Relaxed structures: Li2InAlSeS3

Biaxial strain was applied to Li2InAlSeS3 in the (001) plane. Positive strain is tensile. Indices refer to the conventional cell of the ordered crystal (P1). On the tetragonal axes of the simpler crystal in which S and Se aren't told apart, (001) is of the type {001}. The atoms and the rest of the lattice relaxed, so that the only stress is the imposed one.

Li2InAlSeS3 (P1), relaxed in HSE06 (our DFT code):
8
Lattice="-2.9248 2.8591 5.4164 2.8207 -2.8214 5.4157 2.9174 2.8217 -5.4157" pbc="T T T"
S 4.224 1.343 -1.432
Se 1.315 1.444 1.431
Al -0.062 2.899 2.734
Li 2.915 -0.039 2.77
S -1.386 1.556 3.987
Li 2.753 2.803 5.338
In -0.026 0.051 5.409
S 1.468 1.4 6.846

Li2InAlSeS3 (P1), relaxed in BEEF-vdW (VASP):
8
Lattice="-2.9319 2.8694 5.4853 2.8296 -2.831 5.4854 2.9241 2.8308 -5.4842" pbc="T T T"
S 4.257 1.34 -1.457
Se 1.31 1.423 1.457
Li 2.93 -0.043 2.806
Al -0.065 2.914 2.772
S -1.412 1.571 4.031
Li 2.758 2.811 5.401
In -0.026 0.052 5.481
S 1.484 1.429 6.94

Li2InAlSeS3 (P1), -1.6% biaxial strain in the (001) plane, relaxed in HSE06 (our DFT code):
8
Lattice="-2.8785 2.8132 5.5187 2.7751 -2.7763 5.5175 2.8713 2.7766 -5.5181" pbc="T T T"
S 4.171 1.323 -1.46
Se 1.294 1.403 1.457
Li 2.87 -0.039 2.821
Al -0.061 2.853 2.784
S -1.379 1.532 4.062
Li 2.707 2.758 5.44
In -0.027 0.05 5.512
S 1.444 1.393 6.974

Li2InAlSeS3 (P1), -1.6% biaxial strain in the (001) plane, relaxed in PBEsol (our DFT code):
8
Lattice="-2.8689 2.7959 5.4933 2.7651 -2.7606 5.4924 2.8614 2.7605 -5.4934" pbc="T T T"
S 4.172 1.321 -1.457
Se 1.289 1.369 1.452
Li 2.866 -0.04 2.816
Al -0.059 2.835 2.767
S -1.389 1.523 4.044
Li 2.691 2.74 5.406
In -0.03 0.048 5.492
S 1.439 1.404 6.941

Li2InAlSeS3 (P1), -1.6% biaxial strain in the (001) plane, relaxed in r2SCAN (our DFT code):
8
Lattice="-2.8788 2.814 5.5205 2.777 -2.7774 5.5203 2.8723 2.7784 -5.5201" pbc="T T T"
S 4.175 1.321 -1.462
Se 1.293 1.402 1.458
Li 2.87 -0.037 2.823
Al -0.06 2.853 2.784
S -1.381 1.534 4.062
Li 2.711 2.761 5.444
In -0.026 0.049 5.515
S 1.448 1.395 6.979

Li2InAlSeS3 (P1), -1.6% biaxial strain in the (001) plane, relaxed in BEEF-vdW (VASP):
8
Lattice="-2.8864 2.823 5.5868 2.7833 -2.7863 5.586 2.8787 2.7862 -5.5863" pbc="T T T"
S 4.204 1.321 -1.484
Se 1.288 1.383 1.482
Al -0.063 2.868 2.821
Li 2.883 -0.044 2.856
S -1.404 1.546 4.105
Li 2.71 2.763 5.501
In -0.027 0.052 5.584
S 1.46 1.421 7.068

Li2InAlSeS3 (P1), -0.8% biaxial strain in the (001) plane, relaxed in HSE06 (our DFT code):
8
Lattice="-2.9017 2.8362 5.4681 2.7979 -2.7988 5.4672 2.8944 2.7991 -5.4674" pbc="T T T"
S 4.198 1.333 -1.446
Se 1.305 1.424 1.444
Li 2.892 -0.039 2.796
Al -0.062 2.876 2.759
S -1.382 1.544 4.025
Li 2.73 2.781 5.39
In -0.026 0.05 5.461
S 1.456 1.396 6.911

Li2InAlSeS3 (P1), -0.8% biaxial strain in the (001) plane, relaxed in PBEsol (our DFT code):
8
Lattice="-2.8918 2.8186 5.4394 2.788 -2.783 5.439 2.8842 2.7829 -5.4395" pbc="T T T"
S 4.199 1.331 -1.442
Se 1.3 1.389 1.439
Al -0.06 2.858 2.741
Li 2.888 -0.04 2.79
S -1.393 1.535 4.004
In -0.029 0.049 5.438
Li 2.715 2.762 5.352
S 1.451 1.408 6.874

Li2InAlSeS3 (P1), -0.8% biaxial strain in the (001) plane, relaxed in r2SCAN (our DFT code):
8
Lattice="-2.9021 2.8368 5.4685 2.7998 -2.8001 5.4687 2.8954 2.8011 -5.4682" pbc="T T T"
S 4.202 1.332 -1.448
Se 1.304 1.422 1.445
Li 2.893 -0.038 2.797
Al -0.061 2.876 2.759
S -1.385 1.546 4.024
Li 2.734 2.783 5.392
In -0.026 0.049 5.463
S 1.46 1.399 6.914

Li2InAlSeS3 (P1), -0.8% biaxial strain in the (001) plane, relaxed in BEEF-vdW (VASP):
8
Lattice="-2.9093 2.8462 5.5365 2.8064 -2.8087 5.5361 2.9016 2.8086 -5.5358" pbc="T T T"
S 4.231 1.331 -1.471
Se 1.299 1.403 1.47
Li 2.907 -0.044 2.831
Al -0.064 2.891 2.797
S -1.408 1.559 4.068
In -0.027 0.052 5.533
Li 2.733 2.787 5.451
S 1.472 1.425 7.004

Li2InAlSeS3 (P1), +0.8% biaxial strain in the (001) plane, relaxed in HSE06 (our DFT code):
8
Lattice="-2.948 2.882 5.3637 2.8435 -2.8439 5.3632 2.9406 2.8442 -5.363" pbc="T T T"
S 4.25 1.353 -1.418
Se 1.326 1.465 1.417
Li 2.938 -0.04 2.743
Al -0.063 2.922 2.708
S -1.39 1.568 3.948
Li 2.776 2.826 5.286
In -0.025 0.051 5.356
S 1.48 1.404 6.78

Li2InAlSeS3 (P1), +0.8% biaxial strain in the (001) plane, relaxed in PBEsol (our DFT code):
8
Lattice="-2.9377 2.8642 5.3281 2.8337 -2.8278 5.3284 2.93 2.8277 -5.3281" pbc="T T T"
S 4.252 1.351 -1.413
Se 1.322 1.429 1.41
Li 2.933 -0.041 2.735
Al -0.061 2.904 2.687
S -1.401 1.558 3.921
Li 2.761 2.807 5.241
In -0.028 0.049 5.326
S 1.474 1.417 6.735

Li2InAlSeS3 (P1), +0.8% biaxial strain in the (001) plane, relaxed in r2SCAN (our DFT code):
8
Lattice="-2.9484 2.8827 5.3614 2.8454 -2.845 5.3619 2.9417 2.8461 -5.3608" pbc="T T T"
S 4.255 1.351 -1.419
Se 1.325 1.463 1.417
Li 2.938 -0.038 2.743
Al -0.062 2.923 2.706
S -1.392 1.57 3.945
Li 2.78 2.828 5.284
In -0.025 0.05 5.355
S 1.484 1.407 6.779

Li2InAlSeS3 (P1), +0.8% biaxial strain in the (001) plane, relaxed in BEEF-vdW (VASP):
8
Lattice="-2.9549 2.8929 5.4331 2.8531 -2.8533 5.4335 2.947 2.8532 -5.4316" pbc="T T T"
S 4.284 1.349 -1.443
Se 1.321 1.443 1.444
Al -0.066 2.937 2.746
Li 2.953 -0.042 2.781
S -1.416 1.583 3.992
In -0.025 0.052 5.428
Li 2.783 2.836 5.351
S 1.496 1.434 6.874

Li2InAlSeS3 (P1), +1.6% biaxial strain in the (001) plane, relaxed in HSE06 (our DFT code):
8
Lattice="-2.9712 2.9049 5.3101 2.8662 -2.8664 5.3097 2.9638 2.8668 -5.3092" pbc="T T T"
S 4.277 1.363 -1.404
Se 1.337 1.485 1.403
Li 2.96 -0.04 2.716
Al -0.064 2.945 2.682
S -1.393 1.58 3.909
Li 2.799 2.848 5.232
In -0.025 0.051 5.302
S 1.492 1.408 6.712

Li2InAlSeS3 (P1), +1.6% biaxial strain in the (001) plane, relaxed in PBEsol (our DFT code):
8
Lattice="-2.9606 2.887 5.2706 2.8566 -2.8501 5.2712 2.9528 2.8501 -5.2704" pbc="T T T"
S 4.279 1.361 -1.397
Se 1.333 1.45 1.396
Li 2.955 -0.041 2.706
Al -0.062 2.927 2.659
S -1.405 1.57 3.879
Li 2.784 2.829 5.183
In -0.027 0.05 5.268
S 1.486 1.421 6.663

Li2InAlSeS3 (P1), +1.6% biaxial strain in the (001) plane, relaxed in r2SCAN (our DFT code):
8
Lattice="-2.9717 2.9056 5.306 2.8681 -2.8676 5.3066 2.965 2.8686 -5.3054" pbc="T T T"
S 4.282 1.361 -1.404
Se 1.336 1.483 1.403
Li 2.961 -0.039 2.716
Al -0.063 2.946 2.679
S -1.396 1.583 3.904
Li 2.802 2.85 5.229
In -0.025 0.05 5.299
S 1.496 1.411 6.709

Li2InAlSeS3 (P1), +1.6% biaxial strain in the (001) plane, relaxed in BEEF-vdW (VASP):
8
Lattice="-2.9778 2.9161 5.3803 2.8763 -2.8756 5.381 2.9699 2.8755 -5.3785" pbc="T T T"
S 4.311 1.357 -1.429
Se 1.332 1.463 1.431
Al -0.067 2.959 2.72
Li 2.976 -0.041 2.755
S -1.42 1.595 3.953
Li 2.808 2.86 5.301
In -0.024 0.052 5.374
S 1.508 1.438 6.808

Li2InAlSeS3 (P1), +1.6% biaxial strain in the (001) plane, other dimensions held, relaxed in HSE06 (our DFT code):
8
Lattice="-2.9716 2.9048 5.4164 2.8658 -2.8665 5.4157 2.9641 2.8668 -5.4157" pbc="T T T"
S 4.266 1.364 -1.431
Se 1.338 1.496 1.43
Al -0.064 2.945 2.736
Li 2.96 -0.04 2.765
S -1.383 1.579 3.988
Li 2.799 2.849 5.341
In -0.025 0.051 5.407
S 1.49 1.396 6.846

Li2InAlSeS3 (P1), +1.6% biaxial strain in the (001) plane, other dimensions held, relaxed in PBEsol (our DFT code):
8
Lattice="-2.9614 2.8869 5.3844 2.8558 -2.8502 5.3844 2.9536 2.8502 -5.3844" pbc="T T T"
S 4.268 1.361 -1.427
Se 1.334 1.462 1.425
Al -0.063 2.927 2.717
Li 2.955 -0.042 2.759
S -1.395 1.569 3.963
Li 2.784 2.829 5.3
In -0.028 0.05 5.38
S 1.484 1.408 6.805

Li2InAlSeS3 (P1), +1.6% biaxial strain in the (001) plane, other dimensions held, relaxed in r2SCAN (our DFT code):
8
Lattice="-2.972 2.9056 5.4158 2.8678 -2.8676 5.4162 2.9652 2.8687 -5.4153" pbc="T T T"
S 4.271 1.362 -1.433
Se 1.337 1.494 1.431
Al -0.063 2.946 2.735
Li 2.961 -0.039 2.767
S -1.386 1.582 3.985
Li 2.803 2.851 5.341
In -0.025 0.05 5.408
S 1.495 1.399 6.847

Li2InAlSeS3 (P1), +1.6% biaxial strain in the (001) plane, other dimensions held, relaxed in BEEF-vdW (VASP):
8
Lattice="-2.979 2.9154 5.4854 2.8751 -2.8763 5.4855 2.971 2.8762 -5.4843" pbc="T T T"
S 4.302 1.358 -1.456
Se 1.331 1.472 1.458
Li 2.973 -0.04 2.8
Al -0.069 2.959 2.775
S -1.412 1.593 4.031
Li 2.809 2.86 5.404
In -0.025 0.051 5.48
S 1.507 1.427 6.941
